Relaxed structures: F-43m InP(111)A on P3121 Se(10-10)

8 cells of InP(111)A on 6 of Se(10-10), with [10-1] along [1-210]; the film is strained by +4.7% and +3.6% in the plane and −2.2% along its normal. The learned potential PET-MAD placed the film on the substrate, for up to three pairs of terminations. DFT then relaxed up to 6 Å on each side of the interface, with the rest of the substrate held and the rest of the film rigid, and the same atoms of each slab alone.

The interface (56 In, 56 P and 108 Se atoms), relaxed in r2SCAN+rVV10:
220
Lattice="8.6239 0 0 0 15.0937 0 0 0 60.48" pbc="T T F"
Se 2.602 4.926 7.763
Se 6.913 4.926 7.763
Se 2.602 9.957 7.763
Se 6.913 9.957 7.763
Se 2.602 14.988 7.763
Se 6.913 14.988 7.763
Se 1.185 1.598 8.542
Se 5.496 1.598 8.542
Se 1.185 6.629 8.542
Se 5.496 6.629 8.542
Se 1.185 11.66 8.542
Se 5.496 11.66 8.542
Se 2.619 3.26 9.458
Se 6.931 3.26 9.458
Se 2.619 8.291 9.458
Se 6.931 8.291 9.458
Se 2.619 13.322 9.458
Se 6.931 13.322 9.458
Se 0.456 5.018 11.642
Se 4.768 5.018 11.642
Se 0.456 10.05 11.642
Se 4.768 10.05 11.642
Se 0.456 15.081 11.642
Se 4.768 15.081 11.642
Se 3.33 1.677 12.487
Se 7.642 1.677 12.487
Se 3.33 6.708 12.487
Se 7.642 6.708 12.487
Se 3.33 11.739 12.487
Se 7.642 11.739 12.487
Se 0.491 3.354 13.338
Se 4.803 3.354 13.338
Se 0.491 8.385 13.338
Se 4.803 8.385 13.338
Se 0.491 13.417 13.338
Se 4.803 13.417 13.338
Se 2.647 0 15.37
Se 6.959 0 15.37
Se 2.647 5.031 15.37
Se 6.959 5.031 15.37
Se 2.647 10.062 15.37
Se 6.959 10.062 15.37
Se 1.174 1.677 16.221
Se 5.486 1.677 16.221
Se 1.174 6.708 16.221
Se 5.486 6.708 16.221
Se 1.174 11.739 16.221
Se 5.486 11.739 16.221
Se 2.647 3.354 17.072
Se 6.959 3.354 17.072
Se 2.647 8.385 17.072
Se 6.959 8.385 17.072
Se 2.647 13.417 17.072
Se 6.959 13.417 17.072
Se 0.491 0 19.105
Se 4.803 0 19.105
Se 0.491 5.031 19.105
Se 4.803 5.031 19.105
Se 0.491 10.062 19.105
Se 4.803 10.062 19.105
Se 3.33 1.677 19.955
Se 7.642 1.677 19.955
Se 3.33 6.708 19.955
Se 7.642 6.708 19.955
Se 3.33 11.739 19.955
Se 7.642 11.739 19.955
Se 0.491 3.354 20.806
Se 4.803 3.354 20.806
Se 0.491 8.385 20.806
Se 4.803 8.385 20.806
Se 0.491 13.417 20.806
Se 4.803 13.417 20.806
Se 2.647 0 22.839
Se 6.959 0 22.839
Se 2.647 5.031 22.839
Se 6.959 5.031 22.839
Se 2.647 10.062 22.839
Se 6.959 10.062 22.839
Se 1.171 6.726 23.582
Se 1.147 1.653 23.699
Se 5.501 1.667 23.728
Se 5.482 6.71 23.669
Se 1.201 11.743 23.748
Se 5.505 11.739 23.751
Se 6.947 3.368 24.526
Se 2.524 8.409 24.546
Se 6.89 8.413 24.539
Se 2.51 3.378 24.593
Se 2.639 13.442 24.552
Se 6.912 13.457 24.573
Se 3.806 5.781 26.494
Se 0.164 5.235 26.7
Se 7.299 6.934 27.282
Se 7.024 11.455 27.521
Se 0.63 15.07 27.485
Se 5.125 4.208 27.657
Se 3.526 10.269 27.842
Se 2.001 6.179 27.927
Se 7.282 0.933 28.134
Se 5.817 9.643 28.472
Se 4.218 1.339 28.795
P 6.272 5.717 28.95
Se 7.692 3.042 29.154
Se 2.167 2.371 29.339
Se 1.159 13.438 29.263
Se 4.097 14.091 29.266
Se 4.615 7.153 29.489
P 2.107 10.494 29.528
Se 7.428 12.652 29.512
Se 0.524 8.864 29.759
In 7.545 10.521 31.625
In 7.25 2.993 31.737
In 2.825 3.067 31.748
In 4.994 14.277 31.753
In 0.774 7.027 31.861
In 3.091 10.547 31.901
In 0.874 14.366 31.903
In 5.067 6.774 32.022
P 7.224 0.463 32.446
P 5.059 4.228 32.509
P 0.721 4.429 32.5
P 5.268 11.775 32.495
P 2.963 0.574 32.635
P 7.185 8.099 32.641
P 0.916 11.855 32.647
P 2.961 8.086 32.716
In 7.229 0.526 35.067
In 0.76 4.333 35.082
In 5.071 4.297 35.099
In 5.093 11.846 35.08
In 2.918 0.533 35.172
In 2.916 8.082 35.233
In 7.225 8.085 35.183
In 0.76 11.856 35.179
P 0.763 1.801 35.9
P 5.075 1.801 35.9
P 2.919 5.574 35.9
P 7.231 5.574 35.9
P 0.763 9.347 35.9
P 5.075 9.347 35.9
P 2.919 13.121 35.9
P 7.231 13.121 35.9
In 0.762 1.797 38.454
In 5.074 1.797 38.454
In 2.918 5.57 38.454
In 7.23 5.57 38.454
In 0.762 9.344 38.454
In 5.074 9.344 38.454
In 2.918 13.117 38.454
In 7.23 13.117 38.454
P 2.919 3.058 39.222
P 7.231 3.058 39.222
P 0.763 6.832 39.222
P 5.075 6.832 39.222
P 2.919 10.605 39.222
P 7.231 10.605 39.222
P 0.763 14.379 39.222
P 5.075 14.379 39.222
In 2.918 3.054 41.776
In 7.23 3.054 41.776
In 0.762 6.828 41.776
In 5.074 6.828 41.776
In 2.918 10.601 41.776
In 7.23 10.601 41.776
In 0.762 14.375 41.776
In 5.074 14.375 41.776
P 2.919 0.543 42.544
P 7.231 0.543 42.544
P 0.763 4.316 42.544
P 5.075 4.316 42.544
P 2.919 8.09 42.544
P 7.231 8.09 42.544
P 0.763 11.863 42.544
P 5.075 11.863 42.544
In 2.918 0.539 45.097
In 7.23 0.539 45.097
In 0.762 4.312 45.097
In 5.074 4.312 45.097
In 2.918 8.086 45.097
In 7.23 8.086 45.097
In 0.762 11.859 45.097
In 5.074 11.859 45.097
P 0.763 1.801 45.865
P 5.075 1.801 45.865
P 2.919 5.574 45.865
P 7.231 5.574 45.865
P 0.763 9.347 45.865
P 5.075 9.347 45.865
P 2.919 13.121 45.865
P 7.231 13.121 45.865
In 0.753 1.817 48.399
In 5.063 1.796 48.428
In 2.892 5.6 48.428
In 7.237 5.6 48.428
In 0.751 9.343 48.428
In 5.066 9.364 48.399
In 2.925 13.147 48.428
In 7.204 13.146 48.428
P 2.932 3.095 49.193
P 7.197 3.094 49.191
P 5.064 6.829 49.194
P 0.754 6.854 49.161
P 2.885 10.64 49.191
P 7.244 10.642 49.193
P 0.752 14.375 49.194
P 5.066 14.401 49.161
In 2.459 2.826 51.689
In 7.672 2.819 51.688
In 0.747 6.869 51.728
In 5.06 7.385 51.685
In 3.36 10.366 51.688
In 6.771 10.373 51.689
In 5.059 14.415 51.728
In 0.748 14.931 51.685
P 2.934 0.564 52.719
P 7.189 0.563 52.721
P 0.75 4.385 52.707
P 2.877 8.11 52.721
P 7.246 8.11 52.719
P 5.062 11.932 52.707

The strained slab of F-43m InP(111)A alone (56 In and 56 P atoms), relaxed in r2SCAN+rVV10:
112
Lattice="8.6239 0 0 0 15.0937 0 0 0 35.84" pbc="T T F"
P 7.239 5.545 6.574
P 2.928 13.093 6.574
In 7.24 3.334 8.099
In 0.52 6.648 8.098
In 5.335 6.648 8.1
In 2.928 10.882 8.099
In 1.024 14.195 8.1
In 4.833 14.196 8.098
P 7.24 0.512 8.608
P 2.927 8.059 8.607
In 2.929 3.017 9.032
In 7.24 10.564 9.032
P 2.929 0.543 9.157
P 0.8 4.274 9.165
P 5.056 4.274 9.167
P 7.24 8.09 9.157
P 0.743 11.822 9.166
P 5.112 11.822 9.165
In 7.24 0.525 11.336
In 2.928 8.072 11.335
In 2.927 0.529 11.697
In 0.78 4.289 11.702
In 5.074 4.289 11.704
In 7.239 8.076 11.697
In 0.762 11.836 11.703
In 5.092 11.836 11.702
P 0.771 1.787 12.38
P 5.083 1.787 12.38
P 2.927 5.561 12.38
P 7.239 5.561 12.38
P 0.771 9.334 12.38
P 5.083 9.334 12.38
P 2.927 13.107 12.38
P 7.239 13.107 12.38
In 0.77 1.783 14.934
In 5.082 1.783 14.934
In 2.926 5.557 14.934
In 7.238 5.557 14.934
In 0.77 9.33 14.934
In 5.082 9.33 14.934
In 2.926 13.103 14.934
In 7.238 13.103 14.934
P 2.927 3.045 15.701
P 7.239 3.045 15.701
P 0.771 6.818 15.701
P 5.083 6.818 15.701
P 2.927 10.592 15.701
P 7.239 10.592 15.701
P 0.771 14.365 15.701
P 5.083 14.365 15.701
In 2.926 3.041 18.255
In 7.238 3.041 18.255
In 0.77 6.814 18.255
In 5.082 6.814 18.255
In 2.926 10.588 18.255
In 7.238 10.588 18.255
In 0.77 14.361 18.255
In 5.082 14.361 18.255
P 2.927 0.529 19.023
P 7.239 0.529 19.023
P 0.771 4.303 19.023
P 5.083 4.303 19.023
P 2.927 8.076 19.023
P 7.239 8.076 19.023
P 0.771 11.85 19.023
P 5.083 11.85 19.023
In 2.926 0.525 21.577
In 7.238 0.525 21.577
In 0.77 4.299 21.577
In 5.082 4.299 21.577
In 2.926 8.072 21.577
In 7.238 8.072 21.577
In 0.77 11.846 21.577
In 5.082 11.846 21.577
P 0.771 1.787 22.345
P 5.083 1.787 22.345
P 2.927 5.561 22.345
P 7.239 5.561 22.345
P 0.771 9.334 22.345
P 5.083 9.334 22.345
P 2.927 13.107 22.345
P 7.239 13.107 22.345
In 0.762 1.804 24.879
In 5.072 1.783 24.908
In 2.9 5.586 24.908
In 7.246 5.587 24.908
In 0.759 9.33 24.908
In 5.074 9.35 24.879
In 2.934 13.134 24.908
In 7.212 13.133 24.908
P 0.763 6.841 25.641
P 5.075 14.388 25.641
P 2.94 3.082 25.672
P 7.205 3.08 25.671
P 5.073 6.815 25.674
P 2.893 10.627 25.671
P 7.252 10.629 25.672
P 0.76 14.362 25.674
In 2.468 2.813 28.169
In 7.681 2.805 28.167
In 0.756 6.855 28.208
In 5.068 7.371 28.164
In 3.369 10.352 28.167
In 6.78 10.36 28.169
In 5.067 14.402 28.208
In 0.756 14.918 28.164
P 7.197 0.55 29.2
P 2.943 0.55 29.199
P 0.759 4.372 29.186
P 2.885 8.097 29.2
P 7.255 8.097 29.199
P 5.071 11.918 29.186

The interface (56 In, 56 P and 108 Se atoms), relaxed in r2SCAN+rVV10:
220
Lattice="8.6239 0 0 0 15.0937 0 0 0 60.48" pbc="T T F"
Se 2.602 4.926 7.308
Se 6.913 4.926 7.308
Se 2.602 9.957 7.308
Se 6.913 9.957 7.308
Se 2.602 14.988 7.308
Se 6.913 14.988 7.308
Se 1.185 1.598 8.087
Se 5.496 1.598 8.087
Se 1.185 6.629 8.087
Se 5.496 6.629 8.087
Se 1.185 11.66 8.087
Se 5.496 11.66 8.087
Se 2.619 3.26 9.003
Se 6.931 3.26 9.003
Se 2.619 8.291 9.003
Se 6.931 8.291 9.003
Se 2.619 13.322 9.003
Se 6.931 13.322 9.003
Se 0.456 5.018 11.187
Se 4.768 5.018 11.187
Se 0.456 10.05 11.187
Se 4.768 10.05 11.187
Se 0.456 15.081 11.187
Se 4.768 15.081 11.187
Se 3.33 1.677 12.032
Se 7.642 1.677 12.032
Se 3.33 6.708 12.032
Se 7.642 6.708 12.032
Se 3.33 11.739 12.032
Se 7.642 11.739 12.032
Se 0.491 3.354 12.883
Se 4.803 3.354 12.883
Se 0.491 8.385 12.883
Se 4.803 8.385 12.883
Se 0.491 13.417 12.883
Se 4.803 13.417 12.883
Se 2.647 0 14.916
Se 6.959 0 14.916
Se 2.647 5.031 14.916
Se 6.959 5.031 14.916
Se 2.647 10.062 14.916
Se 6.959 10.062 14.916
Se 1.174 1.677 15.766
Se 5.486 1.677 15.766
Se 1.174 6.708 15.766
Se 5.486 6.708 15.766
Se 1.174 11.739 15.766
Se 5.486 11.739 15.766
Se 2.647 3.354 16.617
Se 6.959 3.354 16.617
Se 2.647 8.385 16.617
Se 6.959 8.385 16.617
Se 2.647 13.417 16.617
Se 6.959 13.417 16.617
Se 0.491 0 18.65
Se 4.803 0 18.65
Se 0.491 5.031 18.65
Se 4.803 5.031 18.65
Se 0.491 10.062 18.65
Se 4.803 10.062 18.65
Se 3.33 1.677 19.501
Se 7.642 1.677 19.501
Se 3.33 6.708 19.501
Se 7.642 6.708 19.501
Se 3.33 11.739 19.501
Se 7.642 11.739 19.501
Se 0.491 3.354 20.352
Se 4.803 3.354 20.352
Se 0.491 8.385 20.352
Se 4.803 8.385 20.352
Se 0.491 13.417 20.352
Se 4.803 13.417 20.352
Se 2.647 0 22.384
Se 6.959 0 22.384
Se 2.647 5.031 22.384
Se 6.959 5.031 22.384
Se 2.647 10.062 22.384
Se 6.959 10.062 22.384
Se 1.182 6.722 23.212
Se 5.449 6.707 23.163
Se 5.506 11.766 23.21
Se 1.176 1.644 23.289
Se 5.462 1.644 23.264
Se 1.248 11.78 23.252
Se 2.643 3.339 24.082
Se 6.922 3.341 24.076
Se 2.632 8.413 24.116
Se 6.889 8.384 24.089
Se 2.731 13.424 24.124
Se 6.952 13.442 24.091
Se 0.617 5.061 25.948
Se 4.903 5.166 25.965
Se 0.121 10.203 25.976
Se 4.628 10.27 26.017
Se 0.807 14.875 26.546
Se 7.731 6.647 26.926
Se 7.176 11.62 26.943
Se 3.285 11.869 26.932
Se 3.405 6.689 26.98
Se 5.246 14.957 27.062
Se 8.087 1.687 27.263
Se 3.94 1.76 27.42
Se 0.477 8.476 27.624
Se 0.97 3.518 27.696
Se 5.517 3.658 27.681
Se 4.816 8.477 27.692
Se 0.037 13.279 28.107
Se 4.959 13.536 29.111
In 7.93 1.328 30.194
In 3.553 1.542 30.305
In 8.191 8.838 30.421
In 3.645 8.851 30.351
In 1.538 12.335 30.385
In 5.692 4.827 30.466
P 5.672 0.094 30.608
P 1.611 7.334 30.631
P 8.029 3.825 30.693
P 5.898 7.481 30.717
P 7.826 11.341 30.675
P 3.867 11.392 30.691
P 1.49 15.058 30.684
P 3.302 4.006 30.754
In 7.923 3.68 33.236
In 1.543 7.443 33.205
In 7.99 11.235 33.231
In 3.604 3.707 33.268
In 5.852 7.46 33.313
In 3.678 11.232 33.256
In 5.761 14.959 33.264
In 1.463 15.059 33.282
P 5.766 2.394 34.023
P 8.004 6.19 34.039
P 1.519 9.961 34.038
P 5.835 9.978 34.041
P 3.608 13.741 34.031
P 7.948 13.747 34.017
P 1.458 2.443 34.056
P 3.685 6.207 34.056
In 1.5 2.417 36.598
In 5.812 2.417 36.598
In 3.656 6.191 36.598
In 7.968 6.191 36.598
In 1.5 9.964 36.598
In 5.812 9.964 36.598
In 3.656 13.738 36.598
In 7.968 13.738 36.598
P 3.657 1.156 37.366
P 7.969 1.156 37.366
P 1.501 4.929 37.366
P 5.813 4.929 37.366
P 3.657 8.703 37.366
P 7.969 8.703 37.366
P 1.501 12.476 37.366
P 5.813 12.476 37.366
In 3.656 1.16 39.92
In 7.968 1.16 39.92
In 1.5 4.933 39.92
In 5.812 4.933 39.92
In 3.656 8.706 39.92
In 7.968 8.706 39.92
In 1.5 12.48 39.92
In 5.812 12.48 39.92
P 3.657 3.671 40.687
P 7.969 3.671 40.687
P 1.501 7.445 40.687
P 5.813 7.445 40.687
P 3.657 11.218 40.687
P 7.969 11.218 40.687
P 1.501 14.992 40.687
P 5.813 14.992 40.687
In 3.656 3.675 43.241
In 7.968 3.675 43.241
In 1.5 7.449 43.241
In 5.812 7.449 43.241
In 3.656 11.222 43.241
In 7.968 11.222 43.241
In 1.5 14.995 43.241
In 5.812 14.995 43.241
P 1.501 2.413 44.009
P 5.813 2.413 44.009
P 3.657 6.187 44.009
P 7.969 6.187 44.009
P 1.501 9.96 44.009
P 5.813 9.96 44.009
P 3.657 13.734 44.009
P 7.969 13.734 44.009
In 1.5 2.417 46.563
In 5.812 2.417 46.563
In 3.656 6.191 46.563
In 7.968 6.191 46.563
In 1.5 9.964 46.563
In 5.812 9.964 46.563
In 3.656 13.738 46.563
In 7.968 13.738 46.563
P 7.968 1.148 47.284
P 3.656 1.152 47.306
P 1.504 4.927 47.287
P 5.809 4.927 47.287
P 3.656 8.695 47.284
P 7.968 8.699 47.306
P 1.498 12.474 47.287
P 5.816 12.474 47.287
In 3.648 1.137 49.911
In 7.959 1.058 49.87
In 1.561 4.948 49.875
In 5.738 4.944 49.875
In 3.647 8.604 49.87
In 7.96 8.684 49.911
In 1.426 12.49 49.875
In 5.873 12.494 49.875
P 7.964 3.642 50.443
P 3.652 11.189 50.443
P 3.649 3.636 50.632
P 1.487 7.423 50.625
P 5.812 7.421 50.618
P 7.961 11.183 50.632
P 1.5 14.968 50.618
P 5.799 14.97 50.625
In 7.937 3.63 53.088
In 3.625 11.177 53.088

The strained slab of F-43m InP(111)A alone (56 In and 56 P atoms), relaxed in r2SCAN+rVV10:
112
Lattice="8.6239 0 0 0 15.0937 0 0 0 35.84" pbc="T T F"
In 3.855 1.332 6.666
In 7.856 1.332 6.665
P 3.512 3.841 6.733
P 8.199 3.841 6.734
In 5.856 4.817 6.664
P 1.543 7.333 6.731
In 3.545 8.877 6.669
In 8.165 8.878 6.669
P 3.886 11.387 6.736
P 7.826 11.387 6.736
In 1.544 12.367 6.667
P 5.855 14.88 6.729
P 5.855 7.512 6.783
P 1.543 15.063 6.782
In 3.685 3.74 9.32
In 8.023 3.739 9.32
In 1.542 7.491 9.319
In 3.711 11.287 9.322
In 7.997 11.287 9.322
In 5.854 15.039 9.317
In 5.854 7.505 9.391
In 1.542 15.053 9.39
P 1.542 2.47 10.129
P 5.854 2.468 10.132
P 3.694 6.239 10.129
P 8.014 6.238 10.129
P 1.542 10.014 10.132
P 5.854 10.017 10.13
P 3.702 13.786 10.129
P 8.006 13.787 10.129
In 1.54 2.454 12.686
In 5.851 2.454 12.686
In 3.696 6.228 12.686
In 8.007 6.228 12.686
In 1.54 10.001 12.686
In 5.851 10.001 12.686
In 3.696 13.774 12.686
In 8.007 13.774 12.686
P 3.696 1.192 13.454
P 8.008 1.192 13.454
P 1.54 4.966 13.454
P 5.852 4.966 13.454
P 3.696 8.739 13.454
P 8.008 8.739 13.454
P 1.54 12.513 13.454
P 5.852 12.513 13.454
In 3.696 1.196 16.008
In 8.007 1.196 16.008
In 1.54 4.97 16.008
In 5.851 4.97 16.008
In 3.696 8.743 16.008
In 8.007 8.743 16.008
In 1.54 12.517 16.008
In 5.851 12.517 16.008
P 3.696 3.708 16.776
P 8.008 3.708 16.776
P 1.54 7.481 16.776
P 5.852 7.481 16.776
P 3.696 11.255 16.776
P 8.008 11.255 16.776
P 1.54 15.028 16.776
P 5.852 15.028 16.776
In 3.696 3.712 19.329
In 8.007 3.712 19.329
In 1.54 7.485 19.329
In 5.851 7.485 19.329
In 3.696 11.259 19.329
In 8.007 11.259 19.329
In 1.54 15.032 19.329
In 5.851 15.032 19.329
P 1.54 2.45 20.097
P 5.852 2.45 20.097
P 3.696 6.224 20.097
P 8.008 6.224 20.097
P 1.54 9.997 20.097
P 5.852 9.997 20.097
P 3.696 13.77 20.097
P 8.008 13.77 20.097
In 1.54 2.454 22.651
In 5.851 2.454 22.651
In 3.696 6.228 22.651
In 8.007 6.228 22.651
In 1.54 10.001 22.651
In 5.851 10.001 22.651
In 3.696 13.774 22.651
In 8.007 13.774 22.651
P 3.696 1.189 23.395
P 8.008 1.185 23.372
P 1.543 4.964 23.375
P 5.849 4.964 23.375
P 3.696 8.732 23.372
P 8.008 8.735 23.395
P 1.537 12.511 23.375
P 5.855 12.511 23.375
In 7.999 1.094 25.958
In 3.688 1.174 25.999
In 1.6 4.984 25.963
In 5.778 4.98 25.963
In 3.687 8.641 25.958
In 8 8.72 25.999
In 1.466 12.527 25.963
In 5.912 12.531 25.963
P 8.003 3.679 26.531
P 3.691 11.225 26.531
P 3.689 3.673 26.72
P 1.526 7.46 26.714
P 5.851 7.458 26.707
P 8.001 11.22 26.72
P 1.539 15.005 26.707
P 5.838 15.006 26.714
In 7.976 3.666 29.176
In 3.664 11.213 29.176
